Relaxed crystal structures

Y3SBr7 (P3m1), relaxed in r2SCAN+rVV10:
{"group": "P3m1", "cell": {"a": 8.108, "c": 6.253}, "sites": [["Y", "3d", 0.1597, 0.8403, 0], ["S", "1a", 0, 0, 0.2177], ["Br", "1b", "1/3", "2/3", 0.7376], ["Br", "3d", 0.4967, 0.5033, 0.2393], ["Br", "3d", 0.8355, 0.1645, 0.7382]]}

SBr4 (Fdd2), relaxed in r2SCAN+rVV10:
{"group": "Fdd2", "cell": {"a": 12.622, "b": 11.661, "c": 7.681}, "sites": [["S", "8a", 0, 0, 0], ["Br", "16b", 0.0818, 0.1165, 0.8144], ["Br", "16b", 0.1573, 0.8652, 0.0534]]}

AuSBr7 (Cm), relaxed in r2SCAN+rVV10:
{"group": "Cm", "cell": {"a": 8.278, "b": 8.45, "c": 8.378, "beta": 93.34}, "sites": [["Au", "2a", 0, 0, 0], ["S", "2a", 0.4852, 0, 0.6063], ["Br", "2a", 0.1078, 0, 0.7362], ["Br", "2a", 0.7496, 0, 0.6656], ["Br", "2a", 0.8734, 0, 0.2562], ["Br", "4b", 0.4489, 0.2023, 0.4382], ["Br", "4b", 0.4963, 0.2096, 0.9962]]}

YCuBr4 (I41/a), relaxed in r2SCAN+rVV10:
{"group": "I4_1/a", "origin": 2, "cell": {"a": 6.667, "c": 13.946}, "sites": [["Cu", "4a", 0, 0.25, 0.125], ["Y", "4b", 0, 0.25, 0.625], ["Br", "16f", 0.1693, 0.9723, 0.2046]]}

YPaBr8 (I-4), relaxed in r2SCAN+rVV10:
{"group": "I-4", "cell": {"a": 6.587, "c": 13.42}, "sites": [["Y", "2a", 0, 0, 0], ["Pa", "2c", 0, 0.5, 0.25], ["Br", "8g", 0.1722, 0.2243, 0.8232], ["Br", "8g", 0.3377, 0.7775, 0.9232]]}

YTaBr8 (I-4), relaxed in r2SCAN+rVV10:
{"group": "I-4", "cell": {"a": 6.449, "c": 13.139}, "sites": [["Y", "2a", 0, 0, 0], ["Ta", "2c", 0, 0.5, 0.25], ["Br", "8g", 0.1858, 0.2106, 0.8131], ["Br", "8g", 0.3493, 0.7855, 0.9241]]}

YPaBr8 (P2/c), relaxed in r2SCAN+rVV10:
{"group": "P2/c", "cell": {"a": 6.364, "b": 15.986, "c": 6.868, "beta": 89.53}, "sites": [["Y", "2e", 0, 0.0657, 0.25], ["Pa", "2e", 0, 0.3287, 0.25], ["Br", "4g", 0.2522, 0.0571, 0.918], ["Br", "4g", 0.2436, 0.1938, 0.4103], ["Br", "4g", 0.2441, 0.3157, 0.9345], ["Br", "4g", 0.254, 0.4366, 0.4183]]}

YPaBr8 (Cm), relaxed in r2SCAN+rVV10:
{"group": "Cm", "cell": {"a": 10.868, "b": 8.762, "c": 7.04, "beta": 94.79}, "sites": [["Y", "2a", 0.192, 0, 0.942], ["Pa", "2a", 0.7954, 0, 0.0663], ["Br", "2a", 0.9302, 0, 0.7515], ["Br", "2a", 0.0396, 0, 0.2601], ["Br", "2a", 0.3197, 0, 0.6427], ["Br", "2a", 0.6588, 0, 0.3581], ["Br", "4b", 0.125, 0.3127, 0.8501], ["Br", "4b", 0.8558, 0.3046, 0.1744]]}
